Relaxed structures from a DFT study of interstitial H in amorphous InGaZnO4 of low density (4.75 g/cm³)

They can include metastable forms and reference structures, such as a clean host or a free molecule. Learned potentials proposed many of the starting structures, and made any amorphous part.

A periodic cell (24 Ga, 1 H, 24 In, 96 O and 24 Zn atoms, charge +1), relaxed in r2SCAN:
169
Lattice="13.9776 0 0 0 13.9776 0 0 0 13.9776" pbc="T T T"
In 5.899 4.07 0.045
In 0.56 4.391 0.199
O 13.346 10.225 0.222
Zn 3.899 0.342 0.295
O 13.227 0.361 0.306
O 2.148 1.22 0.264
O 12.809 3.047 0.264
O 10.557 12.654 0.267
O 2.352 5.67 0.477
O 10.76 5.339 0.746
Ga 10.69 7.829 0.807
O 10.311 9.672 0.794
O 8.849 7.447 0.888
Ga 8.93 5.612 0.958
O 7.553 11.491 1.051
In 11.712 11.084 1.183
In 5.276 7.488 1.335
Zn 10.894 3.587 1.506
In 8.386 9.51 1.455
Ga 12.895 1.693 1.604
O 6.354 9.169 1.603
O 4.223 11.278 1.564
In 0.94 12.087 1.591
Ga 2.057 6.968 1.708
O 0.318 7.606 1.709
O 3.362 8.28 1.654
Ga 5.963 11.012 1.932
O 4.638 0.686 2.023
O 5.761 3.585 2.085
O 0.237 4.69 2.221
O 12.972 12.452 2.224
Zn 1.874 1.239 2.272
O 11.444 7.452 2.45
Ga 3.209 10.008 2.412
O 1.395 10.266 2.416
O 2.83 2.942 2.487
H 4.29 0.004 2.622
O 8.634 4.923 2.662
O 11.567 2.351 2.755
O 2.057 13.368 2.757
O 0.157 1.752 2.891
Ga 4.572 2.431 2.885
In 13.046 6.228 3.06
O 5.528 6.397 3.087
Zn 0.015 9.09 3.079
Ga 1.74 4.192 3.279
Zn 6.786 4.756 3.261
O 2.339 6.056 3.298
O 12.267 10.094 3.257
O 9.024 9.707 3.442
O 6.228 11.081 3.804
Ga 12.791 11.773 3.922
Ga 3.994 6.016 4.127
In 10.864 8.691 4.064
O 3.577 9.956 4.192
In 9.923 5.101 4.305
O 12.019 4.934 4.379
In 13.012 2.663 4.508
O 13.429 7.754 4.493
O 4.948 2.055 4.599
Ga 7.699 10.279 4.58
Zn 1.923 12.789 4.575
O 11.315 12.506 4.662
O 0.817 3.777 4.798
O 3.56 4.425 4.902
O 9.906 7.031 4.977
O 0.328 11.763 4.958
Zn 6.267 7.148 5.087
O 6.577 5.148 5.186
In 4.703 11.251 5.336
O 3.622 13.012 5.359
O 4.39 7.12 5.498
Zn 3.317 8.621 5.535
Zn 5.168 3.645 5.642
O 9.106 3.733 5.594
O 7.244 8.727 5.558
O 8.305 11.702 5.6
Zn 11.861 13.91 5.699
Zn 4.694 0.565 5.821
Zn 10.182 11.474 5.774
O 13.343 1.01 5.852
O 10.442 9.543 5.995
Zn 2.003 4.494 6.073
O 6.631 0.478 6.189
O 11.902 3.162 6.366
Zn 12.33 5.021 6.417
O 1.635 8.835 6.426
Zn 0.409 10.55 6.397
In 13.969 7.586 6.525
In 8.958 8.055 6.529
Zn 10.035 2.495 6.696
Ga 7.358 12.85 6.667
In 7.655 4.472 6.907
O 0.28 5.57 6.922
O 4.066 9.812 7.002
O 5.924 11.754 6.998
O 10.698 0.697 7.13
O 13.136 9.304 7.348
O 5.861 3.508 7.489
O 8.438 6.245 7.545
O 10.681 11.839 7.626
O 4.425 1.334 7.708
In 12.62 1.725 7.812
O 2.614 4.469 7.886
In 6.768 1.467 8.036
O 11.647 5.861 8.03
Ga 2.547 9.586 8.049
O 1.416 11.128 7.95
In 11.223 9.843 8.085
O 8.487 2.827 8.189
O 8.134 13.578 8.187
Zn 3.97 3.213 8.257
Zn 4.913 11.046 8.331
Ga 9.946 13.384 8.304
O 9.913 8.242 8.448
Ga 0.896 4.604 8.49
Ga 9.955 6.38 8.614
O 0.264 2.858 8.652
O 13.433 0.174 9.036
O 11.251 2.806 9.185
O 1.549 8.635 9.287
Zn 0.063 9.912 9.319
O 2.657 13.677 9.393
Ga 4.133 0.773 9.451
O 3.57 10.743 9.54
Ga 2.163 11.945 9.471
In 1.138 1.228 9.695
Ga 9.516 3.282 9.687
O 12.292 10.558 9.718
In 12.081 4.624 9.794
O 5.915 0.837 9.944
O 9.855 5.112 9.944
O 0.048 5.417 9.881
O 3.149 2.282 10.019
O 10.545 13.461 10.013
In 12.505 12.612 10.104
O 0.707 11.613 10.506
Zn 2.008 8.075 11.024
O 8.894 2.442 11.205
Zn 9.641 0.518 11.357
Zn 0.983 5.452 11.537
O 2.715 6.432 11.6
O 1.2 1.026 11.721
O 11.807 4.215 11.841
In 6.423 0.785 11.977
O 11.383 1.007 12.197
In 2.908 2.328 12.219
O 0.902 9.029 12.249
O 12.713 12.448 12.179
O 1.443 3.796 12.437
O 8.164 13.721 12.423
O 4.412 0.687 12.511
In 0.299 11.033 12.463
Ga 11.602 2.7 12.826
O 4.217 3.874 12.816
Ga 8.546 3.079 12.961
Ga 3.518 5.59 13.016
Zn 11.818 5.71 13.038
O 13.807 6.052 13.077
O 6.877 2.362 13.219
Ga 0.87 0.247 13.3
O 11.657 7.625 13.277
Ga 11.815 13.58 13.283
O 1.387 12.464 13.592
O 7.926 4.72 13.686
In 13.659 8.132 13.664
O 5.158 6.131 13.817
O 10.057 2.72 13.898
Zn 8.622 12.653 13.939

A periodic cell (24 Ga, 1 H, 24 In, 96 O and 24 Zn atoms, charge +1), relaxed in HSE06:
169
Lattice="13.9776 0 0 0 13.9776 0 0 0 13.9776" pbc="T T T"
In 5.894 4.073 0.036
O 12.801 3.058 0.25
In 0.538 4.424 0.184
O 13.302 10.202 0.177
O 10.569 12.633 0.249
Zn 3.901 0.309 0.293
O 13.229 0.373 0.315
O 2.161 1.195 0.265
O 2.33 5.696 0.447
O 10.751 5.336 0.747
Ga 10.693 7.82 0.822
O 10.306 9.661 0.836
O 8.854 7.443 0.898
Ga 8.929 5.611 0.959
O 7.544 11.476 1.041
In 11.714 11.069 1.166
In 5.26 7.483 1.328
In 8.37 9.501 1.435
Zn 10.859 3.572 1.514
Ga 12.903 1.724 1.596
O 6.345 9.158 1.555
O 4.221 11.262 1.551
In 0.944 12.105 1.618
Ga 2.047 6.968 1.701
O 0.312 7.602 1.678
O 3.362 8.272 1.689
Ga 5.956 10.992 1.918
O 4.654 0.695 2.014
O 5.772 3.584 2.069
O 0.233 4.715 2.202
O 12.969 12.407 2.223
Zn 1.887 1.243 2.272
Ga 3.195 10.013 2.413
O 1.384 10.263 2.374
O 2.845 2.942 2.504
O 11.447 7.453 2.469
H 4.348 0.012 2.627
O 8.66 4.911 2.666
O 11.584 2.355 2.761
O 2.04 13.376 2.781
O 0.172 1.794 2.87
Ga 4.589 2.437 2.88
In 13.045 6.229 3.077
O 5.535 6.384 3.062
Zn 0.007 9.077 3.055
Ga 1.726 4.188 3.254
Zn 6.8 4.76 3.25
O 2.361 6.027 3.264
O 12.257 10.069 3.273
O 8.973 9.706 3.426
O 6.195 11.052 3.796
Ga 12.782 11.745 3.927
In 10.79 8.712 4.028
Ga 4.005 6.011 4.103
O 3.524 10.018 4.203
In 9.915 5.122 4.325
O 11.996 4.965 4.389
In 13.036 2.643 4.513
O 13.55 7.712 4.477
O 4.968 2.066 4.591
Ga 7.672 10.284 4.584
Zn 1.907 12.806 4.602
O 11.317 12.492 4.664
O 0.817 3.79 4.783
O 3.585 4.445 4.92
O 9.861 7.055 4.957
O 0.319 11.745 4.961
Zn 6.269 7.149 5.103
O 6.601 5.154 5.185
In 4.688 11.275 5.339
O 4.387 7.15 5.443
O 3.618 13.029 5.375
Zn 3.322 8.652 5.526
Zn 5.188 3.655 5.641
O 9.139 3.776 5.648
O 7.251 8.735 5.574
O 8.286 11.729 5.564
Zn 11.824 13.914 5.698
Zn 4.689 0.591 5.832
O 13.336 0.986 5.835
Zn 10.157 11.473 5.766
O 10.432 9.541 5.975
Zn 2.017 4.496 6.06
O 6.624 0.488 6.215
O 11.943 3.144 6.357
Zn 12.331 5.013 6.424
Zn 0.431 10.546 6.416
In 0.027 7.585 6.509
In 8.961 8.065 6.534
O 1.656 8.832 6.458
Ga 7.354 12.858 6.665
Zn 10.067 2.528 6.753
In 7.656 4.489 6.923
O 0.269 5.575 6.933
O 4.077 9.812 7.01
O 5.928 11.752 6.984
O 10.711 0.695 7.153
O 13.138 9.28 7.333
O 5.871 3.523 7.495
O 8.423 6.267 7.556
O 10.644 11.819 7.622
O 4.426 1.358 7.725
In 12.646 1.705 7.801
O 2.6 4.46 7.884
In 6.764 1.478 8.044
O 11.615 5.846 8.037
O 1.437 11.122 7.974
Ga 2.568 9.583 8.066
In 11.239 9.844 8.065
O 8.468 2.837 8.207
O 8.14 13.577 8.179
Zn 3.977 3.236 8.291
Zn 4.964 11 8.336
Ga 9.946 13.372 8.31
O 9.923 8.256 8.438
Ga 0.882 4.572 8.475
O 0.298 2.807 8.622
Ga 9.94 6.394 8.623
O 13.429 0.169 9.057
O 11.231 2.834 9.135
O 1.578 8.644 9.309
Zn 0.088 9.925 9.32
O 2.667 13.672 9.41
Ga 4.134 0.781 9.457
O 3.606 10.745 9.55
Ga 2.193 11.933 9.496
In 1.142 1.205 9.71
Ga 9.504 3.296 9.693
O 12.309 10.578 9.682
In 12.05 4.631 9.793
O 5.917 0.839 9.946
O 0.03 5.348 9.876
O 3.151 2.276 10.04
O 9.83 5.126 9.951
O 10.544 13.446 10.018
In 12.5 12.611 10.116
O 0.74 11.591 10.53
Zn 2.043 8.094 11.05
O 8.912 2.451 11.211
Zn 9.635 0.509 11.363
Zn 0.989 5.43 11.52
O 2.718 6.417 11.584
O 1.205 1.028 11.732
O 11.768 4.208 11.829
In 6.414 0.784 11.976
O 11.365 1.004 12.223
In 2.909 2.324 12.229
O 12.743 12.468 12.176
O 0.927 9.031 12.28
O 8.141 13.717 12.422
O 4.42 0.684 12.515
O 1.454 3.793 12.461
In 0.313 11.03 12.479
Ga 11.581 2.703 12.83
O 4.214 3.869 12.823
Ga 8.536 3.089 12.954
Ga 3.511 5.583 13.007
Zn 11.794 5.708 13.03
O 13.786 6.051 13.04
O 6.867 2.379 13.185
Ga 0.87 0.243 13.306
O 11.65 7.624 13.289
Ga 11.829 13.578 13.289
In 13.65 8.123 13.643
O 1.367 12.461 13.619
O 7.917 4.722 13.695
O 5.145 6.13 13.815
O 10.037 2.723 13.9
Zn 8.623 12.645 13.935

A periodic cell (24 Ga, 24 In, 96 O and 24 Zn atoms), relaxed in r2SCAN:
168
Lattice="13.9776 0 0 0 13.9776 0 0 0 13.9776" pbc="T T T"
In 5.939 4.068 0.052
O 2.217 1.273 0.202
In 0.603 4.372 0.185
O 13.295 10.183 0.204
O 13.315 0.324 0.314
Zn 4.157 0.552 0.316
O 12.869 3.01 0.254
O 10.56 12.664 0.279
O 2.36 5.681 0.47
O 10.822 5.264 0.808
Ga 10.684 7.85 0.793
O 10.27 9.678 0.752
O 8.866 7.407 0.889
Ga 8.991 5.57 0.995
O 7.538 11.465 1.053
In 11.684 11.067 1.181
In 5.253 7.462 1.363
Zn 11.019 3.499 1.525
In 8.367 9.477 1.465
O 4.207 11.166 1.5
Ga 13.105 1.673 1.605
O 6.35 9.133 1.624
In 0.909 12.079 1.587
O 0.298 7.583 1.713
Ga 2.032 6.922 1.752
O 3.346 8.228 1.752
Ga 5.934 10.989 1.924
O 4.412 0.781 2.083
O 5.859 3.603 2.079
O 0.199 4.711 2.186
O 12.928 12.431 2.215
Zn 2.209 1.179 2.265
O 1.348 10.22 2.347
O 11.42 7.469 2.441
Ga 3.164 9.995 2.416
O 2.917 3.065 2.496
O 8.649 4.931 2.7
O 0.414 1.904 2.831
O 11.73 2.251 2.757
O 1.859 13.351 2.83
Ga 4.652 2.417 2.852
In 13.009 6.224 3.043
O 5.504 6.369 3.108
Zn 13.961 9.079 3.067
Ga 1.653 4.106 3.245
Zn 6.794 4.769 3.29
O 2.283 6.004 3.336
O 12.238 10.084 3.252
O 9.011 9.692 3.448
O 6.192 11.04 3.805
Ga 12.782 11.759 3.917
Ga 3.948 6.009 4.136
In 10.857 8.682 4.081
O 3.441 10.093 4.216
In 9.925 5.106 4.329
O 12.008 4.937 4.376
In 13.096 2.579 4.499
O 13.384 7.755 4.493
O 5.039 2.137 4.603
Ga 7.679 10.269 4.582
Zn 1.919 12.792 4.617
O 11.305 12.497 4.662
O 0.796 3.806 4.829
O 3.601 4.484 5.046
O 9.905 7.034 5.005
O 0.302 11.73 4.969
Zn 6.249 7.158 5.083
O 6.634 5.19 5.218
In 4.679 11.312 5.329
O 4.369 7.198 5.437
Zn 3.292 8.685 5.497
O 3.579 13.049 5.48
O 9.142 3.733 5.633
O 7.244 8.726 5.578
O 8.297 11.71 5.571
Zn 4.697 0.62 5.74
Zn 5.213 3.691 5.672
Zn 11.877 13.878 5.713
O 13.391 0.943 5.85
Zn 10.168 11.467 5.768
O 10.431 9.542 6.009
Zn 2.001 4.547 6.082
O 6.627 0.468 6.178
O 11.956 3.115 6.341
Zn 12.363 4.981 6.393
O 1.622 8.82 6.437
Zn 0.397 10.531 6.404
In 13.952 7.575 6.514
In 8.952 8.052 6.553
Zn 10.076 2.494 6.722
Ga 7.358 12.848 6.658
In 7.687 4.475 6.936
O 0.289 5.57 6.935
O 4.047 9.833 6.996
O 5.943 11.73 6.991
O 10.728 0.685 7.136
O 13.128 9.282 7.363
O 5.896 3.528 7.529
O 8.448 6.25 7.585
O 10.672 11.831 7.621
O 4.438 1.363 7.694
In 12.654 1.702 7.808
O 2.618 4.484 7.918
In 6.768 1.474 8.011
O 11.66 5.816 8.014
Ga 2.542 9.58 8.049
O 1.395 11.113 7.968
In 11.226 9.845 8.09
O 8.511 2.811 8.204
Zn 3.976 3.225 8.247
O 8.148 13.577 8.17
Zn 4.9 11.06 8.317
Ga 9.956 13.38 8.305
Ga 0.904 4.604 8.506
O 9.94 8.229 8.464
Ga 9.988 6.365 8.618
O 0.269 2.857 8.664
O 13.458 0.162 9.037
O 11.267 2.791 9.169
O 1.557 8.634 9.301
Zn 0.069 9.912 9.323
Ga 4.15 0.78 9.432
O 2.677 13.672 9.37
O 3.571 10.747 9.539
Ga 2.161 11.947 9.473
In 1.165 1.226 9.696
Ga 9.538 3.261 9.701
O 12.299 10.563 9.718
In 12.099 4.6 9.803
O 5.938 0.826 9.916
O 0.049 5.422 9.889
O 3.161 2.274 10.021
O 9.882 5.095 9.952
O 10.562 13.456 10.011
In 12.525 12.616 10.126
O 0.71 11.623 10.521
Zn 2.024 8.076 11.035
O 8.94 2.421 11.228
Zn 9.681 0.492 11.384
Zn 1.007 5.468 11.533
O 2.744 6.438 11.605
O 1.202 1.009 11.71
In 6.467 0.791 11.943
O 11.817 4.183 11.851
O 11.435 0.972 12.204
In 2.926 2.315 12.231
O 12.673 12.391 12.195
O 0.897 9.013 12.251
O 1.48 3.809 12.409
O 8.187 13.701 12.424
O 4.463 0.692 12.471
In 0.284 11.012 12.472
Ga 11.645 2.662 12.835
O 4.252 3.871 12.817
Ga 8.595 3.053 12.992
Ga 3.541 5.58 13.021
Zn 11.836 5.662 13.078
O 13.817 6.034 13.071
O 6.914 2.353 13.212
Ga 0.977 0.227 13.309
O 11.653 7.581 13.28
Ga 11.864 13.567 13.324
O 1.384 12.421 13.589
O 7.988 4.699 13.703
In 13.658 8.105 13.666
O 5.18 6.134 13.815
O 10.107 2.669 13.922
Zn 8.623 12.633 13.954

A periodic cell (24 Ga, 1 H, 24 In, 96 O and 24 Zn atoms, net moment 1 μB), relaxed in r2SCAN:
169
Lattice="13.9776 0 0 0 13.9776 0 0 0 13.9776" pbc="T T T"
In 5.879 4.098 0.035
Zn 8.581 12.681 0.009
O 2.137 1.403 0.191
In 0.561 4.426 0.232
O 13.264 10.278 0.224
O 13.232 0.379 0.347
Zn 3.975 0.63 0.32
O 12.797 3.08 0.295
O 10.518 12.686 0.271
O 2.34 5.742 0.529
O 10.718 5.324 0.724
O 10.199 9.655 0.729
O 8.781 7.426 0.93
Ga 10.629 7.821 0.852
Ga 8.899 5.596 0.97
In 11.603 11.068 1.165
O 7.548 11.532 1.154
In 5.238 7.491 1.382
Zn 10.872 3.598 1.527
O 6.274 9.224 1.524
In 8.328 9.49 1.494
Ga 12.885 1.72 1.627
O 3.351 8.331 1.709
In 0.8 12.114 1.659
Ga 2.014 7.033 1.772
O 0.282 7.675 1.83
O 4.221 11.44 1.908
O 4.652 0.745 2.029
Ga 5.99 11.025 2.047
O 5.756 3.667 2.07
Zn 1.873 1.35 2.233
O 0.24 4.751 2.249
O 1.363 10.248 2.303
O 12.833 12.447 2.286
O 2.859 3.01 2.531
O 11.313 7.338 2.504
Ga 3.142 10.024 2.525
O 2.035 13.469 2.491
O 8.631 4.901 2.678
Ga 4.623 2.42 2.847
O 11.542 2.36 2.777
O 0.16 1.848 2.891
Zn 3.837 13.184 2.998
In 13.045 6.296 3.102
O 12.007 10.037 3.103
O 5.522 6.442 3.15
Ga 1.733 4.227 3.309
Zn 6.778 4.762 3.288
O 2.328 6.107 3.355
Zn 0.012 9.302 3.396
O 8.946 9.616 3.495
O 6.218 10.957 3.899
Ga 12.557 11.646 3.923
In 10.814 8.629 4.113
Ga 3.981 6.045 4.179
In 9.936 5.091 4.303
O 3.523 9.895 4.293
O 12.031 4.946 4.409
In 13.001 2.688 4.526
O 5.114 2.175 4.567
O 13.311 7.798 4.596
Ga 7.683 10.203 4.684
O 0.021 10.93 4.729
O 11.171 12.49 4.712
O 0.802 3.806 4.824
O 4.12 13.114 4.866
O 3.544 4.46 4.963
O 9.866 6.989 5.06
O 6.605 5.164 5.215
Zn 6.277 7.129 5.151
In 4.647 11.231 5.402
O 9.101 3.725 5.596
O 4.407 7.102 5.586
Zn 3.311 8.577 5.649
Zn 4.914 0.636 5.714
Zn 5.17 3.713 5.672
O 7.223 8.69 5.696
Zn 11.78 13.919 5.67
O 13.252 1.009 5.848
O 8.23 11.59 5.781
Zn 10.124 11.437 5.888
Zn 1.979 4.518 6.108
O 10.429 9.508 6.064
O 6.806 0.513 6.221
O 11.867 3.165 6.401
Zn 12.308 5.017 6.451
Zn 0.387 10.526 6.467
In 13.915 7.57 6.615
In 8.955 8.021 6.622
O 1.65 8.734 6.561
Zn 10.005 2.468 6.688
Ga 7.303 12.816 6.78
In 7.671 4.46 6.929
O 0.259 5.549 6.969
O 4.072 9.84 7.108
O 5.727 11.913 7.089
O 10.645 0.676 7.158
O 5.867 3.522 7.522
O 13.122 9.244 7.524
O 8.424 6.218 7.636
O 4.469 1.304 7.667
O 10.676 11.82 7.712
In 12.583 1.705 7.824
O 2.605 4.448 7.917
O 1.4 11.114 7.954
In 6.785 1.473 8.078
O 11.636 5.849 8.079
Ga 2.506 9.553 8.133
O 8.501 2.822 8.215
Zn 3.971 3.186 8.236
In 11.201 9.818 8.173
O 8.096 13.514 8.306
Ga 9.912 13.37 8.357
Ga 0.89 4.573 8.526
O 9.896 8.217 8.543
Zn 5.03 10.852 8.482
O 0.237 2.834 8.665
Ga 9.95 6.354 8.689
O 13.414 0.143 9.023
O 11.258 2.778 9.24
Ga 4.129 0.755 9.412
O 1.498 8.624 9.387
Zn 0.005 9.87 9.409
O 2.66 13.645 9.387
Ga 2.136 11.924 9.48
O 3.478 10.637 9.579
H 6.142 11.09 9.569
In 1.121 1.191 9.688
Ga 9.523 3.259 9.72
In 12.09 4.598 9.832
O 12.243 10.549 9.818
O 0.046 5.403 9.908
O 5.896 0.866 9.952
O 3.123 2.257 9.977
O 9.859 5.082 10.008
In 12.476 12.612 10.132
O 10.533 13.485 10.054
O 0.681 11.609 10.521
Zn 2.003 8.141 11.133
O 8.871 2.429 11.228
Zn 9.626 0.514 11.413
Zn 0.963 5.537 11.569
O 2.715 6.48 11.638
O 1.148 1.045 11.715
O 11.824 4.235 11.881
In 6.391 0.801 11.983
O 11.373 1.027 12.234
In 2.858 2.379 12.184
O 12.674 12.464 12.198
O 1.426 3.871 12.445
O 0.911 9.074 12.368
O 4.375 0.753 12.48
In 0.276 11.076 12.504
O 8.125 13.73 12.458
O 4.189 3.916 12.815
Ga 11.592 2.721 12.861
Ga 8.527 3.076 12.981
Ga 3.492 5.627 13.058
Zn 11.83 5.74 13.073
O 13.809 6.112 13.131
O 6.852 2.372 13.23
Ga 0.904 0.288 13.335
Ga 11.818 13.603 13.322
O 11.65 7.645 13.355
O 1.326 12.496 13.637
O 7.909 4.729 13.673
O 5.145 6.167 13.837
In 13.641 8.191 13.784
O 10.035 2.714 13.92

A periodic cell (24 Ga, 1 H, 24 In, 96 O and 24 Zn atoms, net moment 1 μB), relaxed in HSE06:
169
Lattice="13.9776 0 0 0 13.9776 0 0 0 13.9776" pbc="T T T"
In 5.876 4.1 0.027
Zn 8.585 12.672 0.007
O 2.146 1.375 0.193
In 0.54 4.457 0.222
O 13.223 10.242 0.179
Zn 3.969 0.593 0.324
O 12.788 3.09 0.283
O 10.528 12.664 0.269
O 13.228 0.397 0.352
O 2.322 5.762 0.504
O 10.711 5.318 0.73
O 10.189 9.651 0.742
Ga 10.629 7.822 0.846
O 8.785 7.423 0.926
Ga 8.901 5.596 0.971
O 7.528 11.515 1.133
In 11.611 11.046 1.156
In 5.218 7.488 1.373
Zn 10.838 3.578 1.534
O 6.262 9.211 1.482
In 8.308 9.483 1.459
Ga 12.891 1.749 1.621
O 3.346 8.327 1.732
In 0.822 12.131 1.696
Ga 2.004 7.03 1.766
O 0.275 7.662 1.794
O 4.215 11.431 1.905
O 4.658 0.742 2.03
Ga 5.977 11.004 2.032
O 5.768 3.656 2.052
Zn 1.883 1.355 2.239
O 0.235 4.772 2.236
O 1.355 10.255 2.3
O 12.846 12.409 2.274
O 2.871 3.012 2.548
O 11.321 7.359 2.5
Ga 3.131 10.026 2.533
O 2.045 13.477 2.524
O 8.652 4.894 2.681
Ga 4.636 2.418 2.841
O 11.558 2.361 2.785
O 0.17 1.875 2.877
Zn 3.852 13.187 3.017
In 13.039 6.305 3.106
O 5.523 6.428 3.122
O 11.988 10.033 3.113
Ga 1.72 4.225 3.29
Zn 6.788 4.761 3.275
O 2.346 6.084 3.327
Zn 0.009 9.304 3.408
O 8.898 9.618 3.461
O 6.191 10.926 3.885
Ga 12.551 11.639 3.92
In 10.734 8.65 4.065
Ga 3.99 6.038 4.158
In 9.925 5.106 4.323
O 3.496 9.934 4.305
O 12.007 4.982 4.414
In 13.028 2.66 4.535
O 5.126 2.186 4.561
O 13.419 7.763 4.582
Ga 7.665 10.21 4.675
O 0.007 10.932 4.74
O 11.179 12.489 4.711
O 0.801 3.813 4.812
O 4.143 13.112 4.885
O 3.562 4.477 4.978
O 9.821 7.014 5.027
O 6.624 5.168 5.209
Zn 6.278 7.132 5.158
In 4.652 11.235 5.41
O 4.406 7.124 5.54
O 9.127 3.762 5.645
Zn 4.92 0.652 5.717
Zn 5.186 3.722 5.669
Zn 3.314 8.598 5.65
O 7.237 8.698 5.697
O 8.225 11.63 5.718
Zn 11.751 13.923 5.684
O 13.251 0.988 5.845
Zn 10.111 11.435 5.871
O 10.42 9.505 6.034
Zn 1.99 4.512 6.098
O 6.803 0.524 6.249
O 11.904 3.147 6.388
Zn 12.311 5.008 6.451
Zn 0.408 10.519 6.473
In 13.948 7.569 6.6
In 8.96 8.029 6.617
O 1.662 8.735 6.587
Zn 10.033 2.496 6.739
Ga 7.316 12.826 6.771
In 7.667 4.475 6.94
O 0.249 5.554 6.977
O 4.071 9.838 7.113
O 5.779 11.867 7.084
O 10.658 0.675 7.184
O 5.873 3.538 7.528
O 13.124 9.222 7.513
O 8.416 6.236 7.634
O 4.476 1.325 7.691
O 10.637 11.797 7.703
In 12.608 1.69 7.818
O 2.591 4.439 7.917
O 1.409 11.109 7.981
In 6.777 1.483 8.089
O 11.607 5.832 8.082
Ga 2.525 9.557 8.148
O 8.481 2.831 8.23
In 11.215 9.819 8.154
Zn 3.979 3.209 8.272
O 8.105 13.507 8.299
Ga 9.917 13.355 8.366
Ga 0.876 4.547 8.513
O 9.905 8.229 8.524
Zn 5.026 10.876 8.474
O 0.267 2.792 8.64
Ga 9.936 6.366 8.691
O 13.409 0.144 9.053
O 11.241 2.808 9.194
Ga 4.128 0.766 9.424
O 1.533 8.643 9.411
Zn 0.025 9.883 9.397
O 2.662 13.65 9.396
Ga 2.147 11.925 9.506
O 3.516 10.671 9.598
H 6.152 11.132 9.615
In 1.123 1.179 9.706
Ga 9.512 3.273 9.723
In 12.06 4.608 9.831
O 12.259 10.57 9.78
O 0.029 5.343 9.906
O 5.899 0.859 9.957
O 3.128 2.255 10.004
O 9.834 5.097 10.009
O 10.534 13.464 10.063
In 12.477 12.612 10.154
O 0.703 11.597 10.552
O 8.891 2.437 11.232
Zn 2.035 8.157 11.159
Zn 9.62 0.504 11.418
Zn 0.969 5.508 11.556
O 2.713 6.466 11.626
O 1.157 1.041 11.726
O 11.784 4.222 11.868
In 6.384 0.797 11.986
In 2.86 2.371 12.203
O 12.701 12.478 12.206
O 11.354 1.019 12.262
O 0.937 9.075 12.398
O 4.384 0.742 12.487
O 1.438 3.864 12.474
In 0.288 11.068 12.526
O 8.104 13.723 12.457
O 4.188 3.909 12.821
Ga 11.573 2.719 12.866
Ga 8.518 3.087 12.972
Ga 3.485 5.617 13.049
Zn 11.805 5.731 13.067
O 13.787 6.104 13.098
O 6.843 2.39 13.193
Ga 0.897 0.282 13.343
Ga 11.826 13.597 13.335
O 11.643 7.638 13.35
O 7.901 4.729 13.681
O 1.306 12.492 13.67
O 5.131 6.165 13.837
In 13.632 8.175 13.762
O 10.015 2.715 13.921
